Relaxed surfaces of NaVLi2Si4O12 (P21)

Miller indices refer to the conventional cell with roughly a = 5.2 Å, b = 9.0 Å, c = 9.5 Å, beta = 91.4°. A slab's termination, or an adsorbate's site, needn't be the most stable one. Unless it was free, the lattice is the bulk crystal's, which may come from another functional.

A (001) slab (8 Li, 4 Na, 48 O, 16 Si and 4 V atoms), relaxed in r2SCAN:
80
Lattice="5.2253 0 0 0 8.9747 0 0 0 32.3837" pbc="T T F"
Na 4.614 4.498 7.869
O 3.342 2.304 8.102
O 0.665 6.667 8.133
O 4.635 0.014 8.174
O 0.661 2.329 8.193
O 2.019 4.506 8.211
O 3.346 6.688 8.23
Si 4.602 1.506 8.798
Si 2.026 2.971 8.781
Si 1.99 6.027 8.841
Si 4.645 7.502 8.787
O 4.415 4.262 10.297
O 4.527 1.536 10.385
O 2.076 2.932 10.381
O 1.901 6.047 10.422
O 4.695 7.469 10.395
O 1.811 8.775 10.425
Li 3.695 0.075 11.437
Li 1.09 1.529 11.446
V 3.709 3.244 11.42
Li 1.101 4.565 11.468
Li 3.7 6.03 11.457
V 1.08 7.741 11.476
O 2.904 1.559 12.492
O 0.107 2.997 12.502
O 2.983 4.277 12.475
O 0.251 6.01 12.519
O 2.715 7.43 12.53
O 0.371 8.749 12.593
Si 2.81 1.541 14.073
Si 0.159 3.012 14.105
Si 0.172 6.012 14.098
Si 2.75 7.478 14.128
O 2.663 0.031 14.707
O 1.519 2.334 14.673
O 0.022 4.509 14.748
O 4.135 6.862 14.72
O 4.176 2.129 14.768
O 1.478 6.714 14.796
Na 0.242 0.006 15.493
Na 4.112 4.493 16.891
O 4.332 0.022 17.636
O 2.876 2.227 17.588
O 0.177 6.617 17.616
O 0.218 2.375 17.664
O 1.69 4.519 17.677
O 2.835 6.821 17.71
Si 4.182 1.525 18.285
Si 1.604 2.991 18.255
Si 1.543 6.028 18.311
Si 4.195 7.5 18.279
O 3.982 4.262 19.791
O 4.102 1.522 19.865
O 1.638 2.943 19.854
O 1.45 6.046 19.892
O 4.246 7.484 19.881
O 1.37 8.764 19.908
Li 3.252 0.077 20.915
Li 0.653 1.543 20.926
V 3.273 3.253 20.908
Li 0.659 4.562 20.947
Li 3.264 6.017 20.938
V 0.645 7.731 20.963
O 2.452 1.559 21.962
O 4.884 2.981 21.989
O 2.542 4.287 21.959
O 5.052 6.023 21.999
O 2.278 7.419 22.003
O 5.164 8.749 22.087
Si 2.363 1.54 23.542
Si 4.934 3.015 23.597
Si 4.977 5.993 23.585
Si 2.327 7.458 23.602
O 2.334 0.018 24.173
O 1.007 2.2 24.154
O 4.944 4.502 24.209
O 3.692 6.816 24.191
O 3.689 2.179 24.25
O 1.012 6.791 24.282
Na 4.965 0.011 24.515

A (110) slab (12 Li, 6 Na, 72 O, 24 Si and 6 V atoms), relaxed in r2SCAN with the first 51 atoms held:
120
Lattice="9.4871 0 0 -0.2401 10.3823 0 0 0 28.5299" pbc="T T F"
Si 1.486 3.738 11.925
Si 1.39 8.903 11.922
Si 6.887 0.312 12.045
Li 4.208 1.964 12.007
O 3.082 3.833 11.996
Li 4.079 7.15 11.998
O 2.987 8.979 12.021
O 5.305 0.314 12.051
O 5.16 5.493 12.096
Si 6.743 5.499 12.07
O 0.671 10.255 12.5
O 0.763 5.023 12.612
O 0.905 2.448 12.744
O 0.744 7.659 12.764
Si 1.544 1.086 13.407
O 3.127 1.06 13.4
Si 1.4 6.3 13.416
O 2.982 6.296 13.411
O 5.143 3.175 13.537
O 5.138 8.394 13.535
O 7.524 0.379 13.553
V 4.055 4.408 13.602
O 7.376 5.688 13.573
V 3.992 9.597 13.598
Na 8.041 8.193 13.654
O 2.909 3.868 14.679
O 2.904 9.043 14.702
Na 0.005 3.666 14.794
O 5.204 0.326 14.892
O 0.882 1.041 14.896
O 5.059 5.473 14.919
O 0.72 6.184 14.908
Si 6.801 0.341 15.009
Li 4.087 2.009 14.987
Si 6.657 5.521 15.034
Li 3.96 7.207 14.999
O 7.303 4.175 15.698
O 7.142 9.373 15.726
O 7.326 1.582 15.92
O 7.165 6.807 15.884
Si 1.39 1.145 16.434
Si 1.246 6.362 16.438
O 2.987 1.221 16.533
Li 3.968 4.589 16.519
O 2.842 6.458 16.508
Li 3.839 9.775 16.51
O 5.064 2.938 16.563
Si 6.647 2.936 16.557
O 4.92 8.117 16.608
Si 6.503 8.124 16.582
O 0.671 2.497 17.012
O 3.588 1.325 7.432
O 3.505 6.496 7.406
O 1.331 4.74 8.003
O 1.193 9.942 8.049
Si 2.182 6.087 8.238
O 1.071 7.265 8.244
Si 2.286 0.904 8.291
O 1.164 2.072 8.326
Na 8.019 5.512 8.738
Na 8.152 0.315 8.757
O 5.762 0.733 8.846
Si 1.746 3.464 8.94
O 5.64 5.907 8.887
Si 1.644 8.632 8.918
V 4.525 1.754 8.998
O 7.697 3.184 9.027
O 3.345 3.422 9.018
V 4.405 6.94 8.986
O 7.574 8.342 9.017
O 3.246 8.614 8.978
O 3.009 6.059 9.743
O 3.144 0.855 9.775
O 5.37 2.794 10.312
O 5.24 7.986 10.312
Si 7.047 2.91 10.425
O 1.035 3.677 10.384
Si 6.913 8.09 10.407
O 0.959 8.749 10.382
Li 4.213 4.411 10.469
Li 4.089 9.604 10.47
O 7.522 1.489 11.127
O 7.383 6.706 11.186
O 7.336 4.095 11.522
O 7.238 9.26 11.524
O 0.53 7.64 17.12
O 0.678 5.063 17.222
O 0.557 10.301 17.32
O 2.884 3.664 17.752
O 2.714 8.897 17.852
V 3.826 2.063 18.035
Si 1.243 3.722 17.984
V 3.684 7.236 18.042
Si 1.067 8.903 18.019
O 7.17 3.131 18.089
O 7.034 8.253 18.121
O 5.196 0.818 18.488
O 5.048 6.062 18.503
O 2.734 1.44 19.098
O 2.572 6.626 19.102
O 4.722 3.159 19.408
Na -0.075 6.329 19.366
O 4.572 8.387 19.422
Na 8.996 0.371 19.454
Si 6.359 3.218 19.482
O 1.033 3.894 19.536
Si 6.206 8.381 19.505
O 0.576 8.826 19.513
Li 3.3 9.948 19.484
Li 2.997 4.704 19.749
Si 5.783 0.655 20.069
Si 5.586 5.82 20.103
O 6.638 9.809 20.138
O 6.699 4.627 20.18
O 6.805 1.918 20.353
O 6.574 7.11 20.435
Li 3.575 2.059 20.772
Li 3.44 7.303 20.778
O 4.514 0.509 20.99
O 4.284 5.684 20.986

A (021) slab (12 Li, 6 Na, 72 O, 24 Si and 6 V atoms), relaxed in r2SCAN with the first 44 atoms held:
120
Lattice="5.2253 0 0 0.8718 20.9716 0 0 0 27.0262" pbc="T T F"
Si 1.983 0.665 11.49
O 0.809 6.993 11.505
Si 5.052 11.164 11.466
O 3.851 17.594 11.478
O 0.619 1.547 11.727
O 3.746 12.094 11.8
O 3.277 1.546 11.943
O 1.088 12.091 11.968
O 4.973 9.737 12.143
O 2.763 20.215 12.183
O 3.101 5.193 12.639
Li 1.531 8.783 12.607
O 0.895 15.64 12.649
Li 4.566 19.262 12.61
Si 4.634 1.323 12.806
Si 2.474 11.821 12.776
Na 0.678 4.471 12.957
O 3.334 7.849 13.074
O 1.124 18.299 13.054
O 2.51 10.355 13.418
O 5.556 20.841 13.477
Na 4.983 13.7 13.552
Si 3.242 6.412 13.733
Si 1.045 16.87 13.729
O 4.766 2.543 13.886
O 2.56 12.997 13.909
V 4.141 9.54 14.148
V 1.956 19.975 14.172
O 3.587 18.894 14.34
O 0.541 8.453 14.377
O 4.606 6.036 14.567
O 4.852 10.979 14.582
O 1.81 0.4 14.655
O 1.948 6.204 14.703
O 2.351 16.54 14.66
O 5.009 16.672 14.764
Si 0.592 7.013 15.076
Si 3.623 17.468 15.067
Li 1.529 10.071 15.347
Li 4.568 20.565 15.343
Si 4.617 2.599 15.521
O 3.415 9.028 15.534
Si 2.419 13.071 15.545
O 1.245 19.399 15.561
O 4.245 20.501 7.827
O 1.215 10.045 7.86
O 3.763 9.997 7.939
O 5.514 18.047 7.887
O 1.558 20.517 7.941
O 2.425 7.586 7.972
Si 5.518 19.559 8.309
Si 2.473 9.113 8.366
Na 3.995 1.757 8.508
O 0.344 3.204 8.541
Li 4.07 6.784 8.552
Na 1.33 12.738 8.605
O 3.368 13.632 8.588
Li 1.902 17.252 8.553
Si 5.124 9.829 8.774
Si 2.931 20.295 8.767
O 0.686 5.831 9.127
O 3.745 16.285 9.141
O 2.913 18.774 9.331
O 5.107 8.321 9.393
Si 0.63 4.239 9.647
Si 3.68 14.699 9.673
O 2.168 0.504 9.87
O 5.205 11.042 9.857
V 1.411 7.241 9.991
O 2.307 8.94 10.044
V 4.464 17.723 9.98
O 5.345 19.405 9.98
O 3.118 6.401 10.282
O 0.932 16.875 10.292
O 2.021 4.034 10.533
O 5.134 14.466 10.462
O 4.695 4.303 10.848
O 2.518 14.765 10.848
Si 3.239 4.966 11.034
Si 1.076 15.441 11.044
Li 4.095 8.171 11.237
Li 1.939 18.64 11.274
O 1.031 13.911 15.72
O 3.311 3.518 15.817
O 0.658 3.504 16.009
O 3.66 13.994 16.048
O 4.537 1.168 16.228
O 2.354 11.644 16.258
Li 1.162 0.4 16.526
Li 4.21 10.881 16.53
O 0.463 7.106 16.697
O 3.518 17.578 16.701
Si 2.057 3.474 16.875
Si 5.085 13.953 16.889
O 3.76 20.243 17.145
O 0.682 9.76 17.154
O 2.119 1.916 17.486
O 5.139 12.404 17.508
Si 3.673 18.788 17.741
Si 0.595 8.306 17.759
Na 2.398 15.448 17.818
Na 4.642 4.722 17.944
O 5.248 15.09 17.934
O 2.118 4.583 17.972
V 3.636 1.118 18.204
V 1.441 11.611 18.232
O 3.159 10.416 18.522
O 1.01 20.901 18.471
Si 3.191 8.879 18.641
Si 1.047 19.363 18.572
O 4.55 2.406 18.688
O 1.904 7.981 18.716
O 2.347 12.905 18.694
O 4.99 18.46 18.688
O 4.534 8.073 18.779
O 2.388 18.561 18.768
Li 1.116 1.533 19.086
Li 4.141 12.032 19.118
O 2.889 0.566 19.552
O 0.692 11.066 19.582

A (101) slab (20 Li, 10 Na, 120 O, 40 Si and 10 V atoms), relaxed in r2SCAN:
200
Lattice="8.9747 0 0 0 11.0392 0 0 0 36.5659" pbc="T T F"
O 4.462 0.596 7.154
O 8.612 2.91 7.446
Na 4.378 8.676 7.633
Li 1.499 3.8 7.719
O 6.305 5.029 7.846
O 3.025 4.825 7.887
O 2.325 7.508 7.855
Na 0.089 7.671 7.917
O 6.783 7.725 7.919
Li 4.684 3.934 7.959
Si 3.284 0.722 8.286
Si 5.623 0.975 8.314
V 7.783 4.016 8.309
O 6.07 2.472 8.393
O 8.89 5.227 8.443
O 2.31 10.498 8.387
O 6.699 10.823 8.429
O 2.563 2.145 8.48
Si 2.989 6.268 8.556
Si 6.154 6.492 8.636
O 4.562 6.699 8.948
O 4.414 0.749 9.541
O -0.001 9.955 9.458
Si 1.506 10.407 9.834
Si 7.47 10.445 9.821
O 7.632 3.687 10.189
O 2.431 6.104 10.175
O 6.675 6.178 10.207
V 2.805 2.498 10.35
O 4.129 3.419 10.313
O 1.463 3.622 10.404
O 1.619 0.823 10.548
Li 6.165 2.4 10.513
Li 8.91 2.172 10.643
O 6.702 9.266 10.597
O 7.483 0.772 10.707
O 2.222 9.275 10.715
Si 7.536 5.096 11.024
Si 1.537 5.155 11.077
O 0.04 5.644 11.373
Na 4.546 6.252 11.419
O 4.508 8.581 11.804
Si 2.987 9.073 12.121
Si 6.019 9.165 12.064
O 2.91 2.297 12.271
O 6.729 4.811 12.402
O 6.018 2.204 12.463
O 2.273 4.885 12.499
O 8.764 2.095 12.594
Li 1.531 0.774 12.72
V 7.732 0.791 12.68
O 8.764 10.559 12.749
Li 4.601 0.859 12.85
O 6.026 10.581 12.801
O 2.278 7.839 12.896
O 6.764 7.986 12.903
O 2.982 10.442 12.972
Si 2.995 3.625 13.232
Si 6.026 3.597 13.237
O 4.507 4.122 13.489
O 0.019 7.225 14.114
Si 1.54 7.786 14.342
Si 7.476 7.778 14.333
O 7.428 0.913 14.605
O 1.525 0.794 14.749
O 2.266 3.382 14.654
O 6.774 3.516 14.689
O 4.258 0.783 14.829
Li 0.083 10.498 14.939
V 3.256 10.498 14.914
Li 6.012 10.511 14.931
O 4.301 9.233 15.002
O 6.748 6.539 15.113
O 1.571 9.197 15.079
O 2.225 6.571 15.202
O 7.455 9.124 15.217
Na 8.916 5.161 15.339
Si 1.527 2.192 15.484
Si 7.474 2.268 15.454
O 0.02 2.79 15.772
O 4.514 5.862 16.393
Si 2.994 6.407 16.614
Si 6.021 6.479 16.571
O 6.806 2.081 16.926
O 2.983 10.597 16.866
O 2.163 2.109 16.997
O 6.008 10.526 16.984
O 8.748 10.52 17.105
O 8.773 7.912 17.223
Li 1.544 9.174 17.166
Li 4.562 9.181 17.164
V 7.739 9.197 17.153
O 6.042 7.878 17.318
O 2.239 5.171 17.382
O 6.812 5.285 17.384
O 2.958 7.761 17.473
Si 3.003 0.907 17.717
Si 6.008 0.887 17.713
O 4.505 1.504 17.98
Na 4.492 3.942 18.03
Na 0.004 2.059 18.536
O 0.018 4.497 18.585
Si 7.491 5.093 18.849
Si 1.52 5.114 18.853
O 7.446 9.279 19.092
O 2.325 0.716 19.182
O 6.727 0.83 19.184
O 1.554 9.162 19.248
O 4.286 9.128 19.343
V 3.252 7.843 19.412
Li 0.074 7.859 19.402
Li 6.031 7.866 19.4
O 4.261 6.52 19.461
O 2.318 3.92 19.64
O 6.65 3.891 19.568
O 1.521 6.513 19.582
O 7.47 6.443 19.7
Si 1.533 10.561 19.995
Si 7.482 10.633 19.952
O 0.027 0.139 20.173
O 4.507 3.21 20.793
Si 2.987 3.732 21.112
Si 6.015 3.808 21.082
Na 4.429 0.84 21.227
O 2.968 7.916 21.349
O 6.713 10.469 21.364
O 6.059 7.843 21.487
O 2.261 10.501 21.452
Li 1.525 6.529 21.635
Li 4.57 6.542 21.627
O 8.788 7.807 21.563
O 8.745 5.218 21.737
V 7.743 6.542 21.652
O 6.013 5.206 21.817
O 2.286 2.485 21.877
O 6.753 2.618 21.912
O 2.94 5.088 21.961
Si 2.989 9.262 22.233
Si 6.027 9.253 22.223
O 4.506 9.815 22.452
O 0.019 1.878 23.077
Si 1.539 2.404 23.329
Si 7.482 2.375 23.334
O 7.469 6.598 23.593
Li 0.114 5.142 23.716
O 2.276 9.054 23.663
O 6.766 9.201 23.67
Li 6.018 5.227 23.845
O 1.539 6.458 23.765
O 4.277 6.481 23.817
V 3.245 5.209 23.886
O 4.277 3.906 23.972
O 6.76 1.115 24.067
O 1.531 3.797 24.103
O 2.241 1.19 24.164
O 7.397 3.704 24.295
Si 7.474 7.967 24.445
Si 1.531 7.875 24.502
O 0.021 8.459 24.762
Na 0.058 10.788 25.147
O 4.528 0.357 25.193
Si 6.025 0.845 25.489
Si 3.049 0.905 25.542
Li 4.423 3.829 25.923
O 2.995 5.229 25.859
O 6.709 7.765 25.85
O 6.106 5.177 26.018
O 2.214 7.774 25.969
Li 1.678 3.601 26.053
O 5.95 2.379 26.162
V 7.293 3.502 26.216
O 8.616 2.581 26.253
O 3.145 2.313 26.377
O 2.188 10.862 26.359
O 6.918 10.936 26.391
Si 2.983 6.594 26.745
Si 5.994 6.632 26.732
O 8.901 5.251 27.025
O 4.487 7.085 27.108
O 0.075 10.341 27.618
Si 1.667 10.548 27.93
Si 7.477 10.772 28.01
O 4.403 0.774 28.123
O 7.051 3.855 28.086
O 2.211 6.217 28.137
O 1.582 3.529 28.173
O 6.797 6.542 28.178
V 3.296 1.985 28.257
Si 1.135 5.026 28.252
Si 7.771 5.278 28.28
Li 0.196 2.067 28.607
O 2.295 9.315 28.647
Na 4.576 9.369 28.649
O 1.818 0.972 28.719
O 7.513 1.175 28.679
O 6.813 9.532 28.711
Li 5.987 2.201 28.847
Na 8.866 8.363 28.933
O 4.125 3.091 29.12
O 8.949 5.404 29.412

A (111) slab (12 Li, 6 Na, 72 O, 24 Si and 6 V atoms), relaxed in r2SCAN with the first 40 atoms held:
120
Lattice="10.3851 0 0 2.8484 10.6654 0 0 0 26.1679" pbc="T T F"
Li 8.749 9.942 11.43
Li 3.564 9.954 11.423
O 7.498 2.943 11.569
O 2.424 2.974 11.561
Si 4.365 6.88 11.585
Si 9.531 6.857 11.578
O 2.423 0.305 11.792
O 7.66 0.27 11.806
O 2.997 6.013 11.817
Na 5.009 3.564 11.948
O 8.23 5.939 11.907
O 5.593 5.913 12.063
O 10.807 5.957 12.062
O 9.472 8.276 12.318
O 4.326 8.287 12.351
Si 2.446 1.702 12.574
Si 7.648 1.669 12.586
Li 6.179 9.247 12.774
Li 11.367 9.251 12.786
Si 1.799 6.227 12.919
Si 6.967 6.202 12.917
O 7.862 10.15 13.303
O 13.042 10.192 13.274
O 9.009 1.945 13.449
O 3.809 1.897 13.456
O 1.217 1.819 13.634
O 6.375 1.797 13.584
Na 9.569 4.301 13.551
O 7.008 7.638 13.582
O 12.246 7.664 13.582
Si 5.043 0.93 13.95
Si 10.233 0.962 13.937
O 1.828 4.997 13.988
O 7.067 4.953 13.98
V 3.731 8.543 14.21
V 8.92 8.489 14.19
O 10.179 9.476 14.58
O 4.961 9.582 14.626
O 9.434 6.984 14.676
O 4.26 7.078 14.745
Li 8.871 1.512 7.556
Li 3.701 1.566 7.554
O 10.016 5.09 7.616
O 5.127 5.155 7.554
Na 1.786 5.944 7.648
Na 7.535 5.726 7.66
O 5.24 2.408 7.871
O 10.397 2.379 7.876
O 5.754 8.157 7.92
O 3.099 8.09 8.029
O 8.299 8.138 7.988
O 10.956 8.079 7.983
O 12.113 10.502 8.218
O 6.94 10.556 8.211
Si 10.358 3.843 8.516
Si 5.249 3.895 8.465
Si 12.214 8.937 8.546
Si 7.015 8.978 8.498
Li 0.728 0.887 8.76
Li 5.914 0.899 8.756
Si 4.471 8.312 8.904
Si 9.635 8.306 8.92
O 1.498 4.102 9.238
O 7.765 1.638 9.314
O 2.564 1.674 9.293
O 6.71 4.069 9.326
O 4.433 9.82 9.499
O 9.631 9.804 9.518
O 4.105 3.845 9.751
O 9.314 3.78 9.835
Si 2.633 3.212 9.948
Si 7.852 3.165 9.989
O 4.523 7.15 10.008
O 9.596 7.11 9.99
V 3.384 0.211 10.137
V 8.594 0.184 10.144
O 6.91 9.13 10.159
O 12.106 9.09 10.195
O 9.931 0.928 10.654
O 4.711 0.972 10.683
O 10.041 0.905 15.538
Li 6.298 7.603 15.466
Li 11.484 7.628 15.458
O 5.002 0.883 15.559
Si 2.006 4.621 15.581
Si 7.178 4.663 15.588
O 8.632 3.985 15.733
O 3.396 3.868 15.848
O 2.618 8.938 15.762
O 7.845 8.901 15.763
O 5.993 3.688 16.04
O 11.136 3.684 15.986
O 1.957 6.026 16.436
O 7.14 6.071 16.42
Si 7.809 10.304 16.555
Si 12.943 10.345 16.553
Li 3.771 6.749 16.736
Li 8.983 6.706 16.708
Si 9.765 3.757 16.945
Si 4.613 3.778 16.976
O 5.152 7.994 17.049
O 10.339 7.95 17.089
Si 5.154 9.518 17.12
Si 10.365 9.444 17.38
O 6.451 10.377 17.44
O 3.917 10.467 17.461
O 4.665 5.305 17.638
O 11.667 10.317 17.565
O 9.094 10.382 17.584
O 9.864 5.259 17.654
O 9.459 2.527 17.849
O 4.545 2.563 17.955
V 11.562 5.765 18.178
V 6.347 5.878 18.18
Na 7.125 2.359 18.299
Na 2.386 2.241 18.496
O 1.873 4.406 18.732
O 7.07 4.554 18.767
O 11.815 6.969 19.205
O 6.594 7.096 19.19

A (130) slab (20 Li, 10 Na, 120 O, 40 Si and 10 V atoms), relaxed in r2SCAN with the first 74 atoms held:
200
Lattice="9.4871 0 0 -0.7203 18.0488 0 0 0 27.4202" pbc="T T F"
O 1.122 4.042 11.607
O 0.905 8.713 11.636
O 0.72 13.031 11.641
O 0.504 17.765 11.643
O 5.618 0.738 11.943
O 5.444 3.421 11.96
O 5.143 9.739 11.959
O 5.059 12.42 12.007
Na 8.521 0.624 12.146
Si 7.041 3.492 12.055
O 5.305 6.519 12.103
Si 6.887 6.514 12.098
Si 6.657 12.52 12.082
Si 6.503 15.548 12.122
O 4.92 15.555 12.147
O 7.566 5.023 12.224
O 7.165 14.058 12.176
O 3.384 1.884 12.629
O 2.909 10.91 12.601
O 0.911 6.361 12.711
Na 0.005 10.793 12.802
O 0.523 15.406 12.829
Si 1.63 4.901 12.887
O 3.227 5.016 12.935
O 3.127 7.839 12.897
Si 1.544 7.865 12.891
Si 1.246 13.95 12.877
O 2.842 14.068 12.89
Si 1.16 16.914 12.887
O 2.742 16.908 12.885
O 7.303 11.686 13.331
O 7.136 16.463 13.329
O 7.622 2.681 13.351
O 7.524 7.326 13.37
Li 4.44 0.442 13.804
Li 4.319 3.421 13.829
Li 4.087 9.454 13.797
Li 3.968 12.455 13.835
V 4.232 6.34 13.991
V 3.815 15.369 13.994
O 0.984 4.245 14.238
O 0.882 8.571 14.203
O 0.665 13.242 14.231
O 0.48 17.56 14.237
O 5.378 5.266 14.539
O 5.204 7.95 14.556
O 4.903 14.268 14.555
O 4.819 16.949 14.602
O 5.4 2.034 14.743
Si 6.983 2.028 14.717
Na 8.281 5.152 14.742
Si 6.801 8.021 14.651
O 5.064 11.047 14.698
Si 6.647 11.042 14.694
Si 6.416 17.049 14.677
O 7.645 0.538 14.771
O 7.326 9.551 14.819
O 3.144 6.412 15.225
O 2.669 15.439 15.197
O 0.671 10.889 15.307
O 1.003 1.886 15.425
Na -0.235 15.321 15.398
Si 1.726 0.43 15.472
O 3.322 0.548 15.486
Si 1.64 3.394 15.482
O 3.222 3.388 15.48
Si 1.39 9.429 15.483
O 2.987 9.545 15.531
Si 1.303 12.393 15.486
O 2.887 12.368 15.493
O 7.616 2.942 15.924
O 7.382 7.21 15.946
O 7.063 16.214 15.926
O 7.284 11.854 15.966
O 1.494 3.768 6.332
Na -0.069 2.369 6.802
Si 1.926 4.691 7.496
O 1.02 15.405 7.515
O 1.171 6.19 7.595
O 3.345 7.725 7.621
O 3.548 4.986 7.737
O 3.41 14.122 7.673
O 3.196 17.084 7.669
Na 8.214 13.935 7.887
O 7.767 2.879 8.138
O 7.424 7.072 8.11
Na 8.402 5.144 8.167
O 4.65 10.928 8.242
O 7.412 12.015 8.213
O 6.258 16.06 8.155
Si 1.957 14.318 8.347
Si 1.821 16.639 8.309
Si 2.002 7.318 8.384
Li 4.233 9.176 8.408
V 4.523 15.503 8.579
Li 4.268 12.612 8.72
Li 4.619 0.466 8.81
Li 4.562 3.593 8.835
V 4.327 6.35 8.814
O 1.297 4.102 8.936
O 0.975 13.188 8.931
O 1.088 8.5 8.994
O 0.765 17.663 8.956
Si 7.155 2.093 9.343
Si 6.965 7.913 9.338
O 7.694 0.469 9.359
O 5.53 2.011 9.443
O 5.27 7.845 9.364
O 7.326 9.513 9.404
Si 6.949 11.095 9.373
O 2.393 15.502 9.485
Si 6.38 17.04 9.503
O 5.298 5.259 9.563
O 5.235 11.127 9.588
O 4.96 14.373 9.638
O 2.824 6.565 9.734
O 4.758 16.994 9.724
O 1.099 1.87 10.23
O 0.783 10.868 10.224
Si 1.838 0.463 10.322
O 3.373 3.292 10.35
Si 1.769 3.374 10.279
Si 1.485 9.397 10.281
O 3.099 9.575 10.298
Si 1.414 12.352 10.303
O 3.002 12.449 10.319
O 3.442 0.535 10.363
O 7.7 2.682 10.813
O 7.443 7.258 10.78
O 7.357 11.764 10.841
O 7.094 16.309 10.773
Li 4.361 4.889 11.322
Li 4.317 8.005 11.287
Li 4.012 13.863 11.32
V 4.476 1.848 11.395
V 4.052 10.818 11.388
Li 3.922 17.089 11.411
Li 4.013 7.837 16.336
Li 3.818 13.977 16.345
Li 3.429 16.935 16.288
V 4.181 2.117 16.409
V 3.827 11.049 16.418
Li 4.264 5.109 16.462
O 1.107 4.215 16.77
O 0.856 8.635 16.785
O 0.638 13.079 16.774
O 0.476 17.705 16.785
O 5.347 3.437 17.083
O 4.972 12.476 17.109
Si 6.943 3.602 17.246
O 7.495 5.101 17.335
Si 6.846 6.587 17.32
Si 6.582 12.528 17.254
O 4.854 15.514 17.322
Si 6.484 15.54 17.286
O 5.249 6.556 17.407
O 7.107 14.069 17.416
O 3.327 1.811 17.755
O 2.926 10.956 17.759
O 0.312 15.403 17.869
O 5.995 0.655 18.037
O 3.209 5.142 18.131
Si 0.988 13.908 18.145
O 2.619 14.12 18.062
Si 1.54 4.878 18.227
O 2.985 7.913 18.162
Si 1.279 8.004 18.24
O 5.563 9.501 18.155
Si 0.856 16.947 18.187
O 0.871 6.4 18.288
O 2.496 16.816 18.283
O 7.449 7.51 18.528
O 6.926 16.476 18.561
O 7.36 2.882 18.65
O 6.93 11.773 18.662
V 3.772 15.426 18.863
V 3.822 6.641 19.068
Li 3.694 12.638 19.065
Si 5.873 17.583 19.143
Li 3.933 0.449 19.204
Si 6.299 8.401 19.22
Si 6.266 1.851 19.282
O 1.37 3.777 19.346
Si 5.845 10.71 19.323
Li 3.324 3.313 19.393
O 1.027 9.061 19.383
Na 0.219 1.798 19.486
Li 2.861 9.873 19.476
Na -0.281 10.954 19.495
O 0.403 13.275 19.454
O 0.194 17.566 19.467
O 4.58 16.892 19.766
O 4.899 2.264 19.904
O 5.219 7.444 19.926
O 4.503 11.218 19.936
O 4.298 14.348 19.927
Na 8.732 15.373 20.019
O 7.213 0.712 20.095
O 6.806 9.64 20.182
O 2.958 6.373 20.361
